Relaxed structures from a DFT study of Ce in place of Hf at the 180° domain wall on (010) in polar orthorhombic (Pca21) HfO2

They can include metastable forms and reference structures, such as a clean host or a free molecule. Learned potentials proposed many of the starting structures, and made any amorphous part.

The defect with the wall at one place (CeHf55O112), relaxed in r2SCAN+rVV10:
168
Lattice="5.0433 5.2312 0 -5.0433 5.2312 0 0.0001 0.0002 35.0619" pbc="T T T"
O -1.221 1.366 0.231
O -3.743 6.476 0.231
O 1.3 6.476 0.231
O -1.221 6.597 0.231
Hf 0.078 2.793 1.15
Hf -2.444 5.049 1.15
Hf 2.6 5.049 1.149
Hf 0.078 8.025 1.15
O -3.091 3.278 2.106
O 1.952 3.278 2.106
O -0.569 4.564 2.106
O -0.569 9.795 2.106
O -0.559 1.947 2.88
O -3.081 5.895 2.88
O 1.962 5.895 2.88
O -0.559 7.178 2.88
Hf 0.096 0.173 3.832
Hf 0.096 5.405 3.832
Hf -2.426 7.669 3.832
Hf 2.617 7.668 3.832
O -1.17 3.849 4.782
O -3.691 3.993 4.782
O 1.352 3.993 4.782
O -1.17 9.08 4.782
O -1.169 1.23 5.205
O -1.169 6.461 5.204
O -3.691 6.612 5.204
O 1.352 6.612 5.204
Hf 0.09 2.786 6.151
Hf -2.432 5.056 6.151
Hf 2.611 5.056 6.151
Hf 0.09 8.016 6.151
O -3.113 3.297 7.127
O 1.931 3.297 7.127
O -0.591 4.545 7.128
O -0.591 9.776 7.126
O -0.589 1.931 7.861
O -3.112 5.911 7.86
O 1.932 5.911 7.861
O -0.59 7.162 7.861
Hf 0.089 0.17 8.831
Hf 0.089 5.401 8.833
Hf -2.433 7.671 8.832
Hf 2.611 7.672 8.832
O -1.174 3.842 9.791
O -3.695 3.999 9.787
O 1.348 3.999 9.79
O -1.174 9.074 9.787
O -1.172 1.227 10.201
O -1.173 6.456 10.202
O -3.694 6.614 10.204
O 1.35 6.616 10.203
Hf 0.087 2.782 11.155
Hf -2.438 5.057 11.157
Hf 2.611 5.057 11.155
Hf 0.087 8.019 11.154
O -3.117 3.296 12.131
O 1.926 3.297 12.13
O -0.6 4.54 12.136
O -0.589 9.781 12.126
O -0.592 1.929 12.865
O -3.117 5.903 12.872
O 1.921 5.913 12.863
O -0.602 7.157 12.855
Hf 0.078 0.162 13.848
Hf 0.082 5.409 13.825
Hf -2.446 7.67 13.835
Hf 2.612 7.672 13.835
O -1.182 3.85 14.801
O -3.699 3.987 14.809
O 1.332 3.995 14.784
O -1.19 9.074 14.752
O -1.184 1.233 15.202
O -1.17 6.472 15.208
O -3.696 6.607 15.227
O 1.347 6.624 15.209
Hf 0.094 2.804 16.162
Hf -2.408 5.054 16.158
Hf 2.565 5.063 16.154
Hf 0.077 8.01 16.154
O -0.671 9.765 17.031
O -0.56 4.586 17.128
O 1.912 3.316 17.168
O -3.194 3.391 17.235
O -0.645 1.998 17.849
O 1.961 5.932 17.894
O -2.942 5.98 17.874
O -0.522 7.226 17.93
Ce -4.898 5.343 18.817
Hf 0.106 5.407 18.88
Hf -2.392 7.704 18.894
Hf 2.615 7.677 18.909
O -1.132 3.863 19.83
O 1.377 4.014 19.849
O -3.613 3.939 19.946
O -1.176 9.014 19.949
O -1.185 1.303 20.331
O -1.132 6.449 20.265
O -3.623 6.645 20.295
O 1.363 6.591 20.269
Hf 0.114 2.795 21.231
Hf 2.636 5.059 21.249
Hf -2.375 5.06 21.261
Hf 0.129 7.99 21.271
O -3.057 3.283 22.233
O 1.964 3.297 22.215
O -0.539 4.563 22.198
O -0.533 9.797 22.2
O -0.538 1.956 22.983
O -3.07 5.897 22.976
O 1.96 5.901 22.973
O -0.566 7.17 22.981
Hf 0.098 0.179 23.925
Hf 0.097 5.407 23.941
Hf -2.436 7.669 23.931
Hf 2.625 7.663 23.94
O 1.315 3.865 24.862
O -1.203 3.983 24.857
O 3.837 3.98 24.851
O 1.318 9.093 24.861
O -1.172 1.24 25.316
O -1.176 6.476 25.314
O -3.696 6.6 25.313
O 1.345 6.595 25.312
Hf 0.045 2.793 26.235
Hf 2.569 5.047 26.233
Hf -2.479 5.05 26.232
Hf 0.044 8.026 26.23
O -1.834 3.276 27.186
O -4.357 4.567 27.189
O 0.689 4.565 27.19
O -1.833 8.508 27.187
O 0.677 1.947 27.965
O -1.846 5.895 27.965
O 3.198 5.895 27.965
O 0.677 7.179 27.963
Hf 0.022 0.174 28.916
Hf 0.021 5.406 28.915
Hf -2.5 7.669 28.916
Hf 2.542 7.669 28.915
O 1.285 3.853 29.859
O -1.237 3.989 29.858
O 3.806 3.989 29.859
O 1.284 9.085 29.859
O -1.239 1.374 30.292
O -3.76 6.47 30.292
O 1.283 6.47 30.291
O -1.238 6.605 30.292
Hf 0.019 2.79 31.23
Hf -2.503 5.053 31.23
Hf 2.54 5.053 31.23
Hf 0.019 8.021 31.231
O -1.851 3.279 32.185
O -4.373 4.564 32.185
O 0.67 4.564 32.185
O -1.851 8.511 32.185
O 0.676 1.951 32.963
O -1.845 5.892 32.963
O 3.198 5.892 32.963
O 0.677 7.182 32.963
Hf 0.031 0.179 33.913
Hf 0.031 5.41 33.913
Hf -2.491 7.664 33.913
Hf 2.553 7.664 33.913
O -1.191 3.861 34.835
O -3.713 3.981 34.835
O 1.33 3.981 34.836
O -1.192 9.092 34.836
